Relaxed structures: P63/mmc Zn(0001) on Pmc21 AlGaN2(110) [wurtzite (10-10)]

15 cells of Zn(0001) on 3 of AlGaN2(110), with [1-210] along [1-11]; the film is strained by +4.5% and +2.2% in the plane and −7.2% along its normal. The learned potential PET-MAD placed the film on the substrate, for up to three pairs of terminations. DFT then relaxed up to 6 Å on each side of the interface, with the rest of the substrate held and the rest of the film rigid, and the same atoms of each slab alone.

The interface (Al42Ga42N84Zn75), relaxed in r2SCAN+rVV10:
243
Lattice="5.0877 6.2776 0 -10.1755 6.2776 0 0 0 43.2" pbc="T T F"
N -4.49 3.94 7.374
N 0.598 3.94 7.374
N -9.512 7.01 7.376
N -4.424 7.01 7.376
N 0.664 7.01 7.376
N -4.49 10.217 7.374
Ga -2.697 3.917 7.598
Ga 2.391 3.917 7.598
Al -7.765 7.046 7.598
Al -2.677 7.046 7.598
Al 2.41 7.046 7.598
Ga -2.696 10.195 7.598
Ga 0.029 2.321 8.15
N -6.957 5.51 8.189
Al -5.067 5.492 8.157
N -1.869 5.51 8.189
Al 0.021 5.492 8.157
N 3.219 5.51 8.189
Ga -5.059 8.599 8.15
Ga 0.029 8.599 8.15
Al -5.067 11.77 8.157
N -1.926 2.312 8.251
N -7.013 8.59 8.251
N -1.926 8.59 8.251
N -4.51 5.511 10.03
N 0.578 5.511 10.03
N -4.51 11.789 10.03
Al -2.553 2.336 10.091
N 0.655 2.307 10.071
Ga -7.652 5.49 10.091
Ga -2.564 5.49 10.091
Ga 2.524 5.49 10.091
Al -7.641 8.614 10.091
N -4.433 8.585 10.071
Al -2.553 8.614 10.091
N 0.655 8.585 10.071
Al 0.013 0.779 10.942
Ga -5.071 3.901 10.944
Ga 0.016 3.901 10.944
N -6.972 7.082 10.932
Al -5.074 7.056 10.942
N -1.885 7.082 10.932
Al 0.013 7.056 10.942
N 3.203 7.082 10.932
Ga -5.071 10.179 10.944
N -1.951 3.882 10.968
N 3.137 3.882 10.968
N -1.951 10.16 10.968
N 0.58 0.807 12.747
N -4.507 7.085 12.747
N 0.58 7.085 12.747
N -4.433 3.876 12.787
Al -2.544 3.909 12.768
N 0.655 3.876 12.787
Al 2.544 3.909 12.768
Ga -7.634 7.059 12.761
Ga -2.546 7.059 12.761
Ga 2.542 7.06 12.761
N -4.433 10.154 12.787
Al -2.544 10.186 12.768
Al 0 2.348 13.671
N -1.889 2.38 13.652
N -7.051 5.449 13.692
N -1.963 5.449 13.692
N 3.124 5.449 13.692
Ga -5.09 5.475 13.678
Ga -0.002 5.475 13.678
Al -5.088 8.626 13.671
Al 0 8.626 13.671
N -6.977 8.658 13.652
N -1.889 8.658 13.652
Ga -5.09 11.752 13.678
Ga -2.546 2.354 15.481
N 0.58 2.379 15.467
N -4.433 5.448 15.507
N 0.655 5.448 15.507
Al -7.632 5.481 15.488
Al -2.544 5.481 15.488
Al 2.544 5.481 15.488
Ga -7.634 8.632 15.481
Ga -2.546 8.632 15.481
N -4.507 8.657 15.467
N 0.58 8.657 15.467
N -4.433 11.726 15.507
Ga -0.002 0.769 16.397
Al -5.088 3.92 16.39
Al 0 3.92 16.39
N -1.889 3.952 16.372
N 3.199 3.952 16.372
N -7.051 7.022 16.412
Ga -5.09 7.047 16.397
N -1.963 7.022 16.412
Ga -0.002 7.047 16.397
N 3.124 7.022 16.412
Al -5.088 10.198 16.39
N -1.889 10.23 16.372
Ga -2.546 3.926 18.201
Ga 2.542 3.926 18.201
N -4.507 3.951 18.187
N 0.58 3.951 18.187
N -9.52 7.02 18.227
N -4.433 7.02 18.227
N 0.655 7.02 18.227
Al -7.632 7.053 18.208
Al -2.544 7.053 18.208
Al 2.544 7.053 18.208
N -4.507 10.229 18.187
Ga -2.546 10.204 18.201
N -1.963 2.316 19.132
Ga -0.002 2.341 19.117
N -6.977 5.524 19.091
Al -5.088 5.492 19.11
N -1.889 5.524 19.091
Al 0 5.492 19.11
N 3.199 5.524 19.091
N -7.051 8.594 19.132
Ga -5.09 8.619 19.117
N -1.963 8.594 19.132
Ga -0.002 8.619 19.117
Al -5.088 11.77 19.11
Al -2.55 2.341 20.929
N 0.644 2.319 20.947
Ga -7.638 5.505 20.913
N -4.502 5.524 20.907
Ga -2.542 5.505 20.929
N 0.576 5.524 20.913
Ga 2.536 5.498 20.924
Al -7.639 8.623 20.917
N -4.434 8.6 20.945
Al -2.541 8.622 20.929
N -4.511 11.801 20.905
N 0.645 8.593 20.956
Al -0.021 0.786 21.819
Ga -5.098 3.922 21.831
N -1.968 3.886 21.834
Ga -0.015 3.918 21.836
N 3.119 3.881 21.83
N -6.976 7.101 21.787
Al -5.088 7.067 21.82
N -1.896 7.1 21.832
Al -0.009 7.061 21.844
N 3.179 7.09 21.822
Ga -5.104 10.196 21.823
N -1.962 10.176 21.818
N 0.589 0.818 23.607
Al -2.552 3.903 23.635
Al 2.541 3.892 23.633
Ga -7.64 7.093 23.616
N -4.496 7.102 23.627
Al -2.541 10.21 23.612
N -4.442 3.909 23.674
N 0.655 3.897 23.672
Ga -2.543 7.089 23.694
N 0.576 7.084 23.665
Ga 2.538 7.059 23.683
N -4.425 10.178 23.659
N -1.875 2.387 24.496
Al -0.019 2.352 24.506
N -1.99 5.442 24.516
N 3.159 5.421 24.478
N -7.066 5.491 24.469
Al -5.097 8.646 24.496
N -6.953 8.652 24.497
N -1.88 8.72 24.498
Al -0.032 8.651 24.514
Ga -5.127 5.515 24.573
Ga -0.048 5.479 24.606
Ga -5.089 11.773 24.555
Zn -7.8 5.488 26.326
Zn 2.812 5.148 26.402
Zn -2.798 5.169 26.367
Zn -2.113 2.471 26.486
Zn -7.128 8.648 26.482
Zn -2.191 9.208 26.472
Zn 0.557 2.356 27.026
Zn 0.074 4.724 27.04
Zn -10.146 6.295 27.044
Zn 1.203 6.901 27.034
Zn -4.076 7.527 26.994
Zn -4.805 9.978 26.993
Zn -4.622 2.95 27.081
Zn -5.306 5.35 27.105
Zn -1.329 7.005 27.266
Zn -1.809 3.969 28.644
Zn -8.136 7.273 28.694
Zn -7.242 4.756 28.764
Zn 2.682 5.65 28.921
Zn -6.55 9.426 28.929
Zn -0.687 1.449 29.113
Zn -2.883 6.418 29.136
Zn -5.534 6.92 29.112
Zn 0.981 3.579 29.201
Zn -4.444 4.348 29.235
Zn 1.738 8.18 29.178
Zn -1.083 8.63 29.156
Zn -3.783 8.989 29.174
Zn -4.773 11.465 29.249
Zn -0.042 6.067 29.259
Zn 0.756 2.029 31.301
Zn -1.957 2.447 31.301
Zn 2.452 4.121 31.301
Zn -0.261 4.54 31.301
Zn -2.975 4.958 31.301
Zn -5.688 5.377 31.301
Zn -8.402 5.795 31.301
Zn 4.148 6.214 31.301
Zn 1.435 6.633 31.301
Zn -1.279 7.051 31.301
Zn -3.992 7.47 31.301
Zn -6.706 7.888 31.301
Zn 0.417 9.143 31.301
Zn -2.296 9.562 31.301
Zn -5.01 9.981 31.301
Zn -0.707 1.464 33.49
Zn 0.989 3.557 33.49
Zn -1.724 3.975 33.49
Zn -4.438 4.394 33.49
Zn -7.151 4.812 33.49
Zn 2.685 5.649 33.49
Zn -0.029 6.068 33.49
Zn -2.742 6.486 33.49
Zn -5.456 6.905 33.49
Zn -8.169 7.323 33.49
Zn 1.667 8.16 33.49
Zn -1.046 8.579 33.49
Zn -3.76 8.997 33.49
Zn -6.473 9.416 33.49
Zn -4.777 11.508 33.49
Zn 0.76 2.021 35.765
Zn -1.953 2.44 35.765
Zn 2.456 4.114 35.765
Zn -0.257 4.532 35.765
Zn -2.971 4.951 35.765
Zn -5.684 5.369 35.765
Zn -8.398 5.788 35.765
Zn 4.152 6.206 35.765
Zn 1.439 6.625 35.765
Zn -1.275 7.043 35.765
Zn -3.988 7.462 35.765
Zn -6.702 7.88 35.765
Zn 0.421 9.136 35.765
Zn -2.292 9.554 35.765
Zn -5.006 9.973 35.765

The strained slab of P63/mmc Zn(0001) alone (Zn75), relaxed in r2SCAN+rVV10:
75
Lattice="5.0877 6.2776 0 -10.1755 6.2776 0 0 0 22.4" pbc="T T F"
Zn 0.716 2.012 6.724
Zn -1.997 2.431 6.724
Zn 2.412 4.105 6.724
Zn -0.301 4.523 6.724
Zn -3.015 4.942 6.724
Zn -5.728 5.36 6.724
Zn -8.442 5.779 6.724
Zn 4.108 6.197 6.724
Zn 1.395 6.616 6.724
Zn -1.319 7.034 6.724
Zn -4.032 7.453 6.724
Zn -6.746 7.871 6.724
Zn 0.377 9.127 6.724
Zn -2.337 9.545 6.724
Zn -5.05 9.964 6.724
Zn -0.752 1.452 8.976
Zn 0.944 3.545 8.976
Zn -1.769 3.963 8.976
Zn -4.483 4.382 8.976
Zn -7.196 4.8 8.976
Zn 2.64 5.637 8.976
Zn -0.074 6.056 8.976
Zn -2.787 6.474 8.976
Zn -5.5 6.893 8.976
Zn -8.214 7.311 8.976
Zn 1.622 8.148 8.976
Zn -1.091 8.567 8.976
Zn -3.804 8.985 8.976
Zn -6.518 9.404 8.976
Zn -4.822 11.496 8.976
Zn 0.718 2.011 11.2
Zn -1.995 2.43 11.2
Zn 2.414 4.104 11.2
Zn -0.299 4.522 11.2
Zn -3.013 4.941 11.2
Zn -5.726 5.359 11.2
Zn -8.44 5.778 11.2
Zn 4.11 6.196 11.2
Zn 1.397 6.615 11.2
Zn -1.317 7.033 11.2
Zn -4.03 7.452 11.2
Zn -6.744 7.87 11.2
Zn 0.379 9.126 11.2
Zn -2.334 9.544 11.2
Zn -5.048 9.963 11.2
Zn -0.745 1.446 13.389
Zn 0.951 3.539 13.389
Zn -1.762 3.958 13.389
Zn -4.476 4.376 13.389
Zn -7.189 4.795 13.389
Zn 2.647 5.632 13.389
Zn -0.066 6.05 13.389
Zn -2.78 6.469 13.389
Zn -5.494 6.887 13.389
Zn -8.207 7.306 13.389
Zn 1.629 8.143 13.389
Zn -1.084 8.561 13.389
Zn -3.798 8.98 13.389
Zn -6.511 9.398 13.389
Zn -4.815 11.491 13.389
Zn 0.722 2.003 15.663
Zn -1.991 2.422 15.663
Zn 2.418 4.096 15.663
Zn -0.295 4.514 15.663
Zn -3.009 4.933 15.663
Zn -5.722 5.351 15.663
Zn -8.436 5.77 15.663
Zn 4.114 6.189 15.663
Zn 1.401 6.607 15.663
Zn -1.313 7.026 15.663
Zn -4.026 7.444 15.663
Zn -6.74 7.863 15.663
Zn 0.383 9.118 15.663
Zn -2.33 9.537 15.663
Zn -5.044 9.955 15.663
